Relaxed surfaces of CaRh2Sn4 (Pnma)

Miller indices refer to the conventional cell with roughly a = 18.7 Å, b = 4.5 Å, c = 7.3 Å. A slab's termination, or an adsorbate's site, needn't be the most stable one. Unless it was free, the lattice is the bulk crystal's, which may come from another functional.

A (100) slab (4 Ca, 8 Rh and 16 Sn atoms), relaxed in RPBE with the first 21 atoms held:
28
Lattice="4.5021 0 0 0 7.3564 0 0 0 32.4064" pbc="T T F"
Sn 3.377 7.056 6.447
Sn 1.126 2.825 6.767
Rh 1.126 5.594 7.041
Rh 3.377 1.809 8.23
Sn 3.377 4.553 8.194
Sn 1.126 0.239 8.831
Ca 1.126 3.612 10.23
Sn 3.377 1.434 10.971
Sn 3.377 5.684 11.183
Rh 1.126 7.218 11.568
Rh 3.377 3.539 12.909
Sn 1.126 2.006 13.294
Sn 1.126 5.112 13.506
Ca 3.377 7.29 14.247
Sn 3.377 3.816 15.659
Sn 1.126 0.956 16.327
Rh 1.126 5.485 16.261
Sn 3.377 6.4 17.549
Rh 3.377 1.871 17.616
Sn 1.126 3.541 18.217
Ca 1.126 0.066 19.629
Sn 3.377 2.225 20.384
Sn 3.377 5.342 20.533
Rh 1.126 3.812 20.926
Rh 3.377 0.138 22.182
Sn 1.126 1.634 22.795
Sn 1.126 5.987 22.877
Ca 3.377 3.77 23.413

A (100) slab with N added as an adsorbate (8 Ca, 1 N, 16 Rh and 32 Sn atoms), relaxed in RPBE with the first 42 atoms held:
57
Lattice="4.5021 7.3564 0 -4.5021 7.3564 0 0 0 32.4064" pbc="T T F"
Sn -1.126 7.056 6.447
Sn 3.377 7.056 6.447
Sn 1.126 2.825 6.767
Sn 1.126 10.182 6.767
Rh -3.377 5.594 7.041
Rh 1.126 5.594 7.041
Sn -1.126 4.553 8.194
Rh -1.126 9.165 8.23
Rh 3.377 9.165 8.23
Sn -1.126 11.91 8.194
Sn -3.377 7.596 8.831
Sn 1.126 7.596 8.831
Ca 1.126 3.612 10.23
Ca 1.126 10.968 10.23
Sn -1.126 8.79 10.971
Sn 3.377 8.79 10.971
Sn -1.126 5.684 11.183
Sn 3.377 5.684 11.183
Rh -3.377 7.218 11.568
Rh 1.126 7.218 11.568
Rh -1.126 3.539 12.909
Rh -1.126 10.896 12.909
Sn 1.126 2.006 13.294
Sn 1.126 9.362 13.294
Sn 1.126 5.112 13.506
Sn 1.126 12.468 13.506
Ca -1.126 7.29 14.247
Ca 3.377 7.29 14.247
Sn -1.126 3.816 15.659
Sn -1.126 11.172 15.659
Rh 1.126 5.485 16.261
Sn -3.377 8.313 16.327
Sn 1.126 8.313 16.327
Rh 1.126 12.842 16.261
Sn -1.126 6.4 17.549
Sn 3.377 6.4 17.549
Rh -1.126 1.871 17.616
Rh -1.126 9.227 17.616
Sn 1.126 3.541 18.217
Sn 1.126 10.897 18.217
Ca -3.377 7.423 19.629
Ca 1.126 7.423 19.629
Sn -1.131 2.227 20.376
Sn -1.12 9.583 20.376
Sn -1.139 5.354 20.551
Sn -1.112 12.71 20.551
Rh 1.125 11.176 20.917
Rh 1.125 3.82 20.955
Rh -1.122 7.502 22.219
Rh 3.373 7.502 22.219
Sn -3.377 8.966 22.743
Sn 1.126 6.014 22.847
Sn 1.126 9.047 22.767
Sn -3.376 5.948 22.909
N 1.126 3.796 23.434
Ca -1.132 3.772 23.515
Ca -1.119 11.129 23.515

A (100) slab (4 Ca, 8 Rh and 16 Sn atoms), relaxed in RPBE with the first 14 atoms held:
28
Lattice="4.5021 0 0 0 7.3564 0 0 0 32.4064" pbc="T T F"
Sn 3.377 7.057 6.448
Sn 1.126 2.827 6.767
Rh 1.126 5.596 7.042
Rh 3.377 1.81 8.23
Sn 3.377 4.555 8.195
Sn 1.126 0.241 8.831
Ca 1.126 3.612 10.23
Sn 3.377 1.434 10.971
Sn 3.377 5.684 11.183
Rh 1.126 7.218 11.568
Rh 3.377 3.539 12.909
Sn 1.126 2.006 13.294
Sn 1.126 5.112 13.506
Ca 3.377 7.29 14.247
Sn 3.377 3.813 15.663
Sn 1.126 0.962 16.323
Rh 1.126 5.502 16.251
Rh 3.377 1.87 17.629
Sn 3.377 6.409 17.555
Sn 1.126 3.551 18.181
Ca 1.126 0.142 19.628
Sn 3.377 2.276 20.381
Sn 3.377 5.391 20.521
Rh 1.126 3.854 20.905
Rh 3.377 0.188 22.175
Sn 1.126 1.685 22.793
Sn 1.126 6.032 22.856
Ca 3.377 3.819 23.404

A (100) slab with H added as an adsorbate (8 Ca, 1 H, 16 Rh and 32 Sn atoms), relaxed in RPBE with the first 28 atoms held:
57
Lattice="4.5021 7.3564 0 -4.5021 7.3564 0 0 0 32.4064" pbc="T T F"
Sn -1.126 7.057 6.448
Sn 3.377 7.057 6.448
Sn 1.126 2.827 6.767
Sn 1.126 10.184 6.767
Rh -3.377 5.596 7.042
Rh 1.126 5.596 7.042
Sn -1.126 4.555 8.195
Rh -1.126 9.167 8.23
Rh 3.377 9.167 8.23
Sn -1.126 11.911 8.195
Sn -3.377 7.598 8.831
Sn 1.126 7.598 8.831
Ca 1.126 3.612 10.23
Ca 1.126 10.968 10.23
Sn -1.126 8.79 10.971
Sn 3.377 8.79 10.971
Sn -1.126 5.684 11.183
Sn 3.377 5.684 11.183
Rh -3.377 7.218 11.568
Rh 1.126 7.218 11.568
Rh -1.126 3.539 12.909
Rh -1.126 10.896 12.909
Sn 1.126 2.006 13.294
Sn 1.126 9.362 13.294
Sn 1.126 5.112 13.506
Sn 1.126 12.468 13.506
Ca -1.126 7.29 14.247
Ca 3.377 7.29 14.247
Sn -1.126 3.786 15.654
Sn -1.126 11.149 15.656
Rh 1.124 5.485 16.255
Sn -3.377 8.304 16.316
Sn 1.126 8.304 16.316
Rh 1.127 12.842 16.255
Rh -1.126 1.857 17.621
Sn -1.126 6.404 17.553
Sn 3.377 6.397 17.562
Rh -1.126 9.219 17.629
Sn 1.123 3.544 18.18
Sn 1.128 10.9 18.18
Ca -3.381 7.491 19.625
Ca 1.13 7.491 19.625
Sn -1.126 2.272 20.359
Sn -1.126 9.637 20.354
Sn -1.126 5.366 20.503
Sn -1.126 12.788 20.59
Rh 1.131 3.841 20.906
Rh 1.12 11.198 20.906
Rh -1.126 7.484 22.152
Rh 3.377 7.657 22.323
Sn -3.27 9.047 22.745
Sn 1.019 9.047 22.745
Sn -3.352 6.004 22.865
Sn 1.101 6.004 22.865
Ca -1.126 3.704 23.37
Ca -1.126 11.224 23.458
H 3.377 8.42 23.767

A (100) slab with CH3 added as an adsorbate (1 C, 8 Ca, 3 H, 16 Rh and 32 Sn atoms), relaxed in RPBE with the first 28 atoms held:
60
Lattice="4.5021 7.3564 0 -4.5021 7.3564 0 0 0 32.4064" pbc="T T F"
Ca -1.126 3.771 6.49
Ca -1.126 11.127 6.49
Sn -3.377 5.986 7.03
Sn 1.126 5.986 7.03
Sn -3.377 8.991 7.112
Sn 1.126 8.991 7.112
Rh -1.126 7.497 7.724
Rh 3.377 7.497 7.724
Rh 1.126 3.812 8.979
Rh 1.126 11.168 8.979
Sn -1.126 5.342 9.372
Sn -1.126 12.698 9.372
Sn -1.126 2.225 9.523
Sn -1.126 9.581 9.523
Ca -3.377 7.423 10.278
Ca 1.126 7.423 10.278
Sn 1.126 3.541 11.689
Sn 1.126 10.897 11.689
Rh -1.126 1.871 12.291
Rh -1.126 9.227 12.291
Sn -1.126 6.4 12.357
Sn 3.377 6.4 12.357
Rh 1.126 5.485 13.646
Sn -3.377 8.313 13.579
Sn 1.126 8.313 13.579
Rh 1.126 12.842 13.646
Sn -1.126 3.816 14.247
Sn -1.126 11.172 14.247
Ca -1.128 7.301 15.655
Ca 3.379 7.301 15.655
Sn 1.126 5.14 16.414
Sn 1.126 12.501 16.427
Sn 1.126 2.027 16.602
Sn 1.126 9.389 16.575
Rh -1.124 3.565 16.975
Rh -1.127 10.921 16.975
Rh 1.126 7.254 18.31
Rh -3.377 7.252 18.374
Sn -1.113 5.691 18.732
Sn 3.364 5.691 18.732
Sn -1.123 8.817 18.888
Sn 3.374 8.817 18.888
Ca 1.126 10.985 19.647
Ca 1.126 3.61 19.71
Sn 1.126 7.611 21.032
Sn -3.377 7.541 21.091
Sn -1.151 4.53 21.734
Rh -1.128 9.148 21.665
Rh 3.379 9.148 21.665
Sn -1.1 11.887 21.734
Rh 1.126 5.597 22.796
Rh -3.377 5.57 22.912
Sn 1.126 2.801 23.049
Sn 1.126 10.147 23.146
Sn -1.104 7.06 23.438
Sn 3.355 7.06 23.438
C 1.126 2.604 25.263
H -3.377 8.901 25.543
H 0.225 3.104 25.638
H -2.476 10.46 25.638

A (100) slab with CH3 added as an adsorbate (1 C, 8 Ca, 3 H, 16 Rh and 32 Sn atoms), relaxed in RPBE with the first 28 atoms held:
60
Lattice="4.5021 7.3564 0 -4.5021 7.3564 0 0 0 32.4064" pbc="T T F"
Sn -1.126 7.057 6.448
Sn 3.377 7.057 6.448
Sn 1.126 2.827 6.767
Sn 1.126 10.184 6.767
Rh -3.377 5.596 7.042
Rh 1.126 5.596 7.042
Sn -1.126 4.555 8.195
Rh -1.126 9.167 8.23
Rh 3.377 9.167 8.23
Sn -1.126 11.911 8.195
Sn -3.377 7.598 8.831
Sn 1.126 7.598 8.831
Ca 1.126 3.612 10.23
Ca 1.126 10.968 10.23
Sn -1.126 8.79 10.971
Sn 3.377 8.79 10.971
Sn -1.126 5.684 11.183
Sn 3.377 5.684 11.183
Rh -3.377 7.218 11.568
Rh 1.126 7.218 11.568
Rh -1.126 3.539 12.909
Rh -1.126 10.896 12.909
Sn 1.126 2.006 13.294
Sn 1.126 9.362 13.294
Sn 1.126 5.112 13.506
Sn 1.126 12.468 13.506
Ca -1.126 7.29 14.247
Ca 3.377 7.29 14.247
Sn -1.125 3.8 15.659
Sn -1.127 11.157 15.658
Rh 1.125 12.842 16.249
Rh 1.125 5.483 16.252
Sn -3.377 8.308 16.327
Sn 1.125 8.306 16.319
Rh -1.13 1.87 17.63
Sn -1.124 6.398 17.565
Sn 3.375 6.399 17.564
Rh -1.121 9.226 17.63
Sn 1.125 3.544 18.204
Sn 1.125 10.907 18.199
Ca -3.377 7.479 19.599
Ca 1.125 7.525 19.605
Sn -1.129 2.296 20.392
Sn -1.123 9.651 20.392
Sn -1.128 5.385 20.566
Sn -1.123 12.742 20.563
Rh 1.125 3.869 20.931
Rh 1.125 11.224 20.939
Rh -1.122 7.56 22.166
Rh 3.374 7.563 22.165
Sn -3.376 8.982 22.649
Sn 1.127 6.135 22.733
Sn 1.124 9.165 22.819
Sn -3.378 5.954 22.882
Ca -1.478 11.199 23.742
Ca -0.775 3.841 23.762
C 1.067 3.842 25.608
H 0.703 2.886 26.035
H 0.413 4.644 26.015
H 2.014 4.03 26.161

A (100) slab (4 Ca, 8 Rh and 16 Sn atoms), relaxed in r2SCAN with the first 14 atoms held:
28
Lattice="4.4243 0 0 0 7.2369 0 0 0 32.073" pbc="T T F"
Ca 1.106 0.108 6.44
Sn 3.318 2.282 7.022
Sn 3.318 5.243 7.102
Rh 1.106 3.772 7.687
Rh 3.318 0.138 8.933
Sn 1.106 1.652 9.302
Sn 1.106 5.818 9.458
Ca 3.318 3.686 10.199
Sn 3.318 7.085 11.596
Sn 1.106 2.691 12.237
Rh 1.106 5.462 12.179
Sn 3.318 4.546 13.447
Rh 3.318 1.775 13.505
Sn 1.106 0.152 14.088
Ca 1.106 3.535 15.482
Sn 3.318 1.398 16.231
Sn 3.318 5.576 16.398
Rh 1.106 7.08 16.781
Rh 3.318 3.475 18.121
Sn 1.106 1.952 18.507
Sn 1.106 5.011 18.673
Ca 3.318 7.162 19.406
Sn 3.318 3.875 20.799
Sn 1.106 0.858 21.414
Rh 1.106 5.401 21.389
Rh 3.318 1.895 22.547
Sn 3.318 6.423 22.805
Sn 1.106 3.317 23.131

A (100) slab (4 Ca, 8 Rh and 16 Sn atoms), relaxed in r2SCAN with the first 14 atoms held:
28
Lattice="4.4243 0 0 0 7.2369 0 0 0 32.073" pbc="T T F"
Sn 1.106 3.317 6.435
Sn 3.318 6.424 6.761
Rh 3.318 1.895 7.023
Sn 1.106 0.864 8.157
Rh 1.106 5.403 8.17
Sn 3.318 3.874 8.771
Ca 3.318 7.17 10.149
Sn 1.106 5.02 10.875
Sn 1.106 1.962 11.083
Rh 3.318 3.474 11.455
Rh 1.106 7.093 12.782
Sn 3.318 5.58 13.155
Sn 3.318 1.401 13.362
Ca 1.106 3.551 14.088
Sn 1.106 0.155 15.488
Rh 3.318 1.789 16.062
Sn 3.318 4.55 16.118
Sn 1.106 2.7 17.344
Rh 1.106 5.464 17.402
Sn 3.318 7.088 17.938
Ca 3.318 3.774 19.367
Sn 1.106 5.878 20.109
Sn 1.106 1.708 20.252
Rh 3.318 0.187 20.615
Rh 1.106 3.828 21.874
Sn 3.318 2.333 22.524
Sn 3.318 5.298 22.466
Ca 1.106 0.164 23.116

A (100) slab with H2O added as an adsorbate (8 Ca, 2 H, 1 O, 16 Rh and 32 Sn atoms), relaxed in r2SCAN with the first 28 atoms held:
59
Lattice="4.4243 7.2369 0 -4.4243 7.2369 0 0 0 32.073" pbc="T T F"
Sn 1.106 3.317 6.435
Sn 1.106 10.554 6.435
Sn -1.106 6.424 6.761
Sn 3.318 6.424 6.761
Rh -1.106 1.895 7.023
Rh -1.106 9.132 7.023
Rh 1.106 5.403 8.17
Sn -3.318 8.101 8.157
Sn 1.106 8.101 8.157
Rh 1.106 12.64 8.17
Sn -1.106 3.874 8.771
Sn -1.106 11.111 8.771
Ca -1.106 7.17 10.149
Ca 3.318 7.17 10.149
Sn 1.106 5.02 10.875
Sn 1.106 12.256 10.875
Sn 1.106 1.962 11.083
Sn 1.106 9.199 11.083
Rh -1.106 3.474 11.455
Rh -1.106 10.711 11.455
Rh -3.318 7.093 12.782
Rh 1.106 7.093 12.782
Sn -1.106 5.58 13.155
Sn 3.318 5.58 13.155
Sn -1.106 8.638 13.362
Sn 3.318 8.638 13.362
Ca 1.106 3.551 14.088
Ca 1.106 10.788 14.088
Sn -3.318 7.376 15.484
Sn 1.106 7.374 15.485
Sn -1.105 4.538 16.114
Rh -1.106 9.01 16.061
Rh 3.318 9.01 16.061
Sn -1.107 11.775 16.114
Sn 1.106 9.938 17.343
Sn 1.106 2.697 17.35
Rh -3.318 5.462 17.402
Rh 1.106 5.461 17.406
Sn -1.105 7.087 17.948
Sn 3.317 7.087 17.948
Ca -1.104 3.784 19.364
Ca -1.108 11.02 19.364
Sn -3.318 5.897 20.102
Sn 1.106 5.884 20.107
Sn 1.106 8.951 20.247
Sn -3.318 8.95 20.279
Rh -1.103 7.427 20.634
Rh 3.316 7.427 20.634
Rh 1.106 3.837 21.884
Rh 1.106 11.083 21.851
Sn -1.124 2.337 22.502
Sn -1.108 5.299 22.464
Sn -1.088 9.574 22.502
Sn -1.104 12.536 22.464
Ca 1.106 7.395 23.111
Ca -3.318 7.395 23.214
H 0.347 1.98 25.109
H -2.559 9.217 25.109
O -3.318 8.636 25.284

A (100) slab with H2O added as an adsorbate (8 Ca, 2 H, 1 O, 16 Rh and 32 Sn atoms), relaxed in r2SCAN with the first 28 atoms held:
59
Lattice="4.4243 7.2369 0 -4.4243 7.2369 0 0 0 32.073" pbc="T T F"
Sn 1.106 3.317 6.435
Sn 1.106 10.554 6.435
Sn -1.106 6.424 6.761
Sn 3.318 6.424 6.761
Rh -1.106 1.895 7.023
Rh -1.106 9.132 7.023
Rh 1.106 5.403 8.17
Sn -3.318 8.101 8.157
Sn 1.106 8.101 8.157
Rh 1.106 12.64 8.17
Sn -1.106 3.874 8.771
Sn -1.106 11.111 8.771
Ca -1.106 7.17 10.149
Ca 3.318 7.17 10.149
Sn 1.106 5.02 10.875
Sn 1.106 12.256 10.875
Sn 1.106 1.962 11.083
Sn 1.106 9.199 11.083
Rh -1.106 3.474 11.455
Rh -1.106 10.711 11.455
Rh -3.318 7.093 12.782
Rh 1.106 7.093 12.782
Sn -1.106 5.58 13.155
Sn 3.318 5.58 13.155
Sn -1.106 8.638 13.362
Sn 3.318 8.638 13.362
Ca 1.106 3.551 14.088
Ca 1.106 10.788 14.088
Sn -3.318 7.373 15.485
Sn 1.106 7.373 15.486
Sn -1.106 4.537 16.116
Rh -1.107 9.01 16.059
Rh 3.319 9.01 16.059
Sn -1.106 11.774 16.116
Sn 1.106 2.698 17.345
Sn 1.106 9.931 17.347
Rh -3.318 5.46 17.404
Rh 1.106 5.461 17.411
Sn -1.105 7.087 17.946
Sn 3.318 7.088 17.946
Ca -1.108 3.775 19.365
Ca -1.103 11.012 19.364
Sn -3.317 5.885 20.097
Sn 1.107 5.885 20.117
Sn 1.107 8.938 20.264
Sn -3.317 8.952 20.256
Rh -1.108 7.428 20.631
Rh 3.321 7.428 20.63
Rh 1.108 3.832 21.877
Rh 1.108 11.064 21.857
Sn -1.116 5.306 22.441
Sn -1.092 12.543 22.44
Sn -1.105 2.343 22.525
Sn -1.104 9.58 22.524
Ca -3.316 7.414 23.108
Ca 1.107 7.416 23.221
H 0.386 5.556 25.087
H 1.901 5.606 25.128
O 1.12 6.161 25.287

A (100) slab with NH3 added as an adsorbate (8 Ca, 3 H, 1 N, 16 Rh and 32 Sn atoms), relaxed in r2SCAN with the first 28 atoms held:
60
Lattice="4.4243 7.2369 0 -4.4243 7.2369 0 0 0 32.073" pbc="T T F"
Sn 1.106 3.317 6.435
Sn 1.106 10.554 6.435
Sn -1.106 6.424 6.761
Sn 3.318 6.424 6.761
Rh -1.106 1.895 7.023
Rh -1.106 9.132 7.023
Rh 1.106 5.403 8.17
Sn -3.318 8.101 8.157
Sn 1.106 8.101 8.157
Rh 1.106 12.64 8.17
Sn -1.106 3.874 8.771
Sn -1.106 11.111 8.771
Ca -1.106 7.17 10.149
Ca 3.318 7.17 10.149
Sn 1.106 5.02 10.875
Sn 1.106 12.256 10.875
Sn 1.106 1.962 11.083
Sn 1.106 9.199 11.083
Rh -1.106 3.474 11.455
Rh -1.106 10.711 11.455
Rh -3.318 7.093 12.782
Rh 1.106 7.093 12.782
Sn -1.106 5.58 13.155
Sn 3.318 5.58 13.155
Sn -1.106 8.638 13.362
Sn 3.318 8.638 13.362
Ca 1.106 3.551 14.088
Ca 1.106 10.788 14.088
Sn -3.318 7.379 15.485
Sn 1.106 7.378 15.485
Sn -1.106 4.542 16.113
Rh -1.106 9.015 16.059
Rh 3.318 9.015 16.06
Sn -1.107 11.779 16.113
Sn 1.106 2.701 17.349
Sn 1.106 9.942 17.343
Rh -3.319 5.465 17.404
Rh 1.106 5.464 17.404
Sn -1.106 7.091 17.944
Sn 3.317 7.091 17.944
Ca -1.105 3.791 19.365
Ca -1.109 11.028 19.365
Sn -3.319 5.902 20.105
Sn 1.105 5.893 20.101
Sn 1.105 8.964 20.245
Sn -3.319 8.956 20.271
Rh -1.104 7.436 20.628
Rh 3.315 7.436 20.628
Rh 1.105 3.845 21.874
Rh 1.105 11.09 21.857
Sn -1.115 2.349 22.512
Sn -1.107 5.309 22.468
Sn -1.099 9.586 22.514
Sn -1.107 12.546 22.468
Ca 1.106 7.41 23.074
Ca -3.319 7.407 23.195
H 0.322 1.67 25.545
N -3.331 8.242 25.548
H -2.483 8.796 25.637
H -3.419 7.67 26.38

A (100) slab with NH3 added as an adsorbate (8 Ca, 3 H, 1 N, 16 Rh and 32 Sn atoms), relaxed in r2SCAN with the first 28 atoms held:
60
Lattice="4.4243 7.2369 0 -4.4243 7.2369 0 0 0 32.073" pbc="T T F"
Ca -3.318 7.344 6.44
Ca 1.106 7.344 6.44
Sn -1.106 2.282 7.022
Sn -1.106 9.519 7.022
Sn -1.106 5.243 7.102
Sn -1.106 12.48 7.102
Rh 1.106 3.772 7.687
Rh 1.106 11.009 7.687
Rh -1.106 7.375 8.933
Rh 3.318 7.375 8.933
Sn -3.318 8.889 9.302
Sn 1.106 8.889 9.302
Sn -3.318 5.818 9.458
Sn 1.106 5.818 9.458
Ca -1.106 3.686 10.199
Ca -1.106 10.923 10.199
Sn -1.106 7.085 11.596
Sn 3.318 7.085 11.596
Sn 1.106 2.691 12.237
Rh -3.318 5.462 12.179
Rh 1.106 5.462 12.179
Sn 1.106 9.928 12.237
Sn -1.106 4.546 13.447
Sn -1.106 11.783 13.447
Rh -1.106 9.012 13.505
Rh 3.318 9.012 13.505
Sn -3.318 7.389 14.088
Sn 1.106 7.389 14.088
Ca 1.107 3.557 15.476
Ca 1.105 10.794 15.476
Sn -1.106 8.657 16.225
Sn 3.318 8.661 16.223
Sn -1.106 5.587 16.398
Sn 3.318 5.59 16.402
Rh -3.319 7.103 16.778
Rh 1.106 7.103 16.778
Rh -1.106 3.498 18.125
Rh -1.106 10.736 18.132
Sn 1.109 1.968 18.487
Sn 1.103 9.205 18.487
Sn 1.109 5.036 18.675
Sn 1.103 12.273 18.674
Ca -1.106 7.164 19.395
Ca 3.318 7.201 19.387
Sn -1.106 3.877 20.798
Sn -1.106 11.062 20.805
Rh 1.119 5.387 21.418
Sn -3.286 8.089 21.411
Sn 1.073 8.089 21.411
Rh 1.093 12.624 21.418
Rh -1.106 1.848 22.528
Rh -1.107 9.131 22.6
Sn 3.318 6.417 22.689
Sn -1.107 6.416 22.85
Sn 1.069 3.3 23.13
Sn 1.143 10.537 23.13
N 3.319 5.707 25.048
H -1.105 11.928 25.084
H 2.494 6.055 25.523
H -0.279 13.292 25.521

A (100) slab with O added as an adsorbate (8 Ca, 1 O, 16 Rh and 32 Sn atoms), relaxed in RPBE with the first 28 atoms held:
57
Lattice="4.5021 7.3564 0 -4.5021 7.3564 0 0 0 32.4064" pbc="T T F"
Sn -1.126 7.057 6.448
Sn 3.377 7.057 6.448
Sn 1.126 2.827 6.767
Sn 1.126 10.184 6.767
Rh -3.377 5.596 7.042
Rh 1.126 5.596 7.042
Sn -1.126 4.555 8.195
Rh -1.126 9.167 8.23
Rh 3.377 9.167 8.23
Sn -1.126 11.911 8.195
Sn -3.377 7.598 8.831
Sn 1.126 7.598 8.831
Ca 1.126 3.612 10.23
Ca 1.126 10.968 10.23
Sn -1.126 8.79 10.971
Sn 3.377 8.79 10.971
Sn -1.126 5.684 11.183
Sn 3.377 5.684 11.183
Rh -3.377 7.218 11.568
Rh 1.126 7.218 11.568
Rh -1.126 3.539 12.909
Rh -1.126 10.896 12.909
Sn 1.126 2.006 13.294
Sn 1.126 9.362 13.294
Sn 1.126 5.112 13.506
Sn 1.126 12.468 13.506
Ca -1.126 7.29 14.247
Ca 3.377 7.29 14.247
Sn -1.131 3.809 15.661
Sn -1.12 11.165 15.661
Rh 1.126 5.5 16.245
Rh 1.126 12.854 16.24
Sn -3.377 8.304 16.313
Sn 1.126 8.316 16.32
Rh -1.126 1.874 17.626
Sn -1.123 6.41 17.563
Sn 3.374 6.41 17.563
Rh -1.126 9.23 17.626
Sn 1.126 3.53 18.159
Sn 1.126 10.924 18.193
Ca -3.377 7.508 19.603
Ca 1.126 7.546 19.606
Sn -1.137 2.332 20.382
Sn -1.114 9.689 20.382
Sn -1.131 5.416 20.573
Sn -1.12 12.773 20.573
Rh 1.126 3.872 20.898
Rh 1.126 11.243 20.942
Rh -1.115 7.607 22.162
Rh 3.366 7.607 22.162
Sn -3.377 8.939 22.649
Sn 1.126 6.161 22.748
Sn 1.126 9.181 22.836
Sn -3.377 5.93 22.94
Ca -0.822 3.774 23.684
Ca -1.429 11.13 23.684
O 1.126 2.947 24.274

A (100) slab (8 Ca, 16 Rh and 32 Sn atoms), relaxed in RPBE with the first 28 atoms held:
56
Lattice="4.5021 7.3564 0 -4.5021 7.3564 0 0 0 32.4064" pbc="T T F"
Sn -1.126 7.057 6.448
Sn 3.377 7.057 6.448
Sn 1.126 2.827 6.767
Sn 1.126 10.184 6.767
Rh -3.377 5.596 7.042
Rh 1.126 5.596 7.042
Sn -1.126 4.555 8.195
Rh -1.126 9.167 8.23
Rh 3.377 9.167 8.23
Sn -1.126 11.911 8.195
Sn -3.377 7.598 8.831
Sn 1.126 7.598 8.831
Ca 1.126 3.612 10.23
Ca 1.126 10.968 10.23
Sn -1.126 8.79 10.971
Sn 3.377 8.79 10.971
Sn -1.126 5.684 11.183
Sn 3.377 5.684 11.183
Rh -3.377 7.218 11.568
Rh 1.126 7.218 11.568
Rh -1.126 3.539 12.909
Rh -1.126 10.896 12.909
Sn 1.126 2.006 13.294
Sn 1.126 9.362 13.294
Sn 1.126 5.112 13.506
Sn 1.126 12.468 13.506
Ca -1.126 7.29 14.247
Ca 3.377 7.29 14.247
Sn -1.125 3.794 15.662
Sn -1.126 11.15 15.662
Rh 1.126 5.485 16.25
Sn -3.377 8.306 16.324
Sn 1.126 8.306 16.325
Rh 1.126 12.843 16.252
Rh -1.126 1.867 17.638
Sn -1.124 6.404 17.562
Sn 3.375 6.404 17.562
Rh -1.125 9.223 17.638
Sn 1.126 3.551 18.195
Sn 1.126 10.907 18.194
Ca -3.377 7.514 19.631
Ca 1.126 7.513 19.637
Sn -1.125 2.29 20.387
Sn -1.126 9.646 20.387
Sn -1.126 5.405 20.533
Sn -1.125 12.761 20.533
Rh 1.126 3.862 20.927
Rh 1.126 11.218 20.921
Rh -1.124 7.558 22.183
Rh 3.375 7.558 22.183
Sn -3.377 9.051 22.799
Sn 1.126 9.054 22.795
Sn -3.377 6.041 22.86
Sn 1.126 6.044 22.873
Ca -1.12 3.832 23.412
Ca -1.131 11.189 23.412

A (100) slab with H added as an adsorbate (8 Ca, 1 H, 16 Rh and 32 Sn atoms), relaxed in RPBE with the first 42 atoms held:
57
Lattice="4.5021 7.3564 0 -4.5021 7.3564 0 0 0 32.4064" pbc="T T F"
Sn -1.126 7.056 6.447
Sn 3.377 7.056 6.447
Sn 1.126 2.825 6.767
Sn 1.126 10.182 6.767
Rh -3.377 5.594 7.041
Rh 1.126 5.594 7.041
Sn -1.126 4.553 8.194
Rh -1.126 9.165 8.23
Rh 3.377 9.165 8.23
Sn -1.126 11.91 8.194
Sn -3.377 7.596 8.831
Sn 1.126 7.596 8.831
Ca 1.126 3.612 10.23
Ca 1.126 10.968 10.23
Sn -1.126 8.79 10.971
Sn 3.377 8.79 10.971
Sn -1.126 5.684 11.183
Sn 3.377 5.684 11.183
Rh -3.377 7.218 11.568
Rh 1.126 7.218 11.568
Rh -1.126 3.539 12.909
Rh -1.126 10.896 12.909
Sn 1.126 2.006 13.294
Sn 1.126 9.362 13.294
Sn 1.126 5.112 13.506
Sn 1.126 12.468 13.506
Ca -1.126 7.29 14.247
Ca 3.377 7.29 14.247
Sn -1.126 3.816 15.659
Sn -1.126 11.172 15.659
Rh 1.126 5.485 16.261
Sn -3.377 8.313 16.327
Sn 1.126 8.313 16.327
Rh 1.126 12.842 16.261
Sn -1.126 6.4 17.549
Sn 3.377 6.4 17.549
Rh -1.126 1.871 17.616
Rh -1.126 9.227 17.616
Sn 1.126 3.541 18.217
Sn 1.126 10.897 18.217
Ca -3.377 7.423 19.629
Ca 1.126 7.423 19.629
Sn -1.126 2.239 20.357
Sn -1.125 9.58 20.371
Sn -1.125 12.681 20.519
Sn -1.125 5.396 20.608
Rh 1.12 3.807 20.929
Rh 1.131 11.164 20.929
Rh 3.376 7.446 22.161
Rh -1.125 7.617 22.352
Sn -3.481 9.008 22.748
Sn 1.23 9.009 22.749
Sn -3.4 5.969 22.89
Sn 1.15 5.969 22.89
Ca -1.126 11.033 23.388
Ca -1.125 3.825 23.472
H -1.125 8.369 23.801

A (100) slab with H added as an adsorbate (8 Ca, 1 H, 16 Rh and 32 Sn atoms), relaxed in RPBE with the first 44 atoms held:
57
Lattice="4.5021 7.3564 0 -4.5021 7.3564 0 0 0 32.4064" pbc="T T F"
Ca -1.126 3.77 6.469
Ca -1.126 11.126 6.469
Sn -3.377 5.997 7.004
Sn 1.126 5.997 7.004
Sn -3.377 9.002 7.114
Sn 1.126 9.002 7.114
Rh -1.126 7.524 7.714
Rh 3.377 7.524 7.714
Rh 1.126 3.818 8.97
Rh 1.126 11.175 8.97
Sn -1.126 5.35 9.324
Sn -1.126 12.707 9.324
Sn -1.126 2.244 9.536
Sn -1.126 9.601 9.536
Ca -3.377 7.423 10.278
Ca 1.126 7.423 10.278
Sn 1.126 3.541 11.689
Sn 1.126 10.897 11.689
Rh -1.126 1.871 12.291
Rh -1.126 9.227 12.291
Sn -1.126 6.4 12.357
Sn 3.377 6.4 12.357
Rh 1.126 5.485 13.646
Sn -3.377 8.313 13.579
Sn 1.126 8.313 13.579
Rh 1.126 12.842 13.646
Sn -1.126 3.816 14.247
Sn -1.126 11.172 14.247
Ca -1.126 7.29 15.659
Ca 3.377 7.29 15.659
Sn 1.126 5.112 16.4
Sn 1.126 12.468 16.4
Sn 1.126 2.006 16.612
Sn 1.126 9.362 16.612
Rh -1.126 3.539 16.997
Rh -1.126 10.896 16.997
Rh -3.377 7.218 18.338
Rh 1.126 7.218 18.338
Sn -1.126 5.684 18.723
Sn 3.377 5.684 18.723
Sn -1.126 8.79 18.935
Sn 3.377 8.79 18.935
Ca 1.126 3.612 19.677
Ca 1.126 10.968 19.677
Sn 1.125 7.581 21.044
Sn -3.376 7.617 21.073
Sn -1.136 4.549 21.716
Rh 3.374 9.149 21.696
Rh -1.123 9.151 21.697
Sn -1.114 11.905 21.717
Rh 1.126 5.572 22.879
Rh -3.375 5.662 22.952
Sn 1.126 10.225 23.135
Sn 1.125 2.832 23.154
Sn -1.062 7.073 23.443
Sn 3.314 7.073 23.444
H -3.388 6.71 24.21
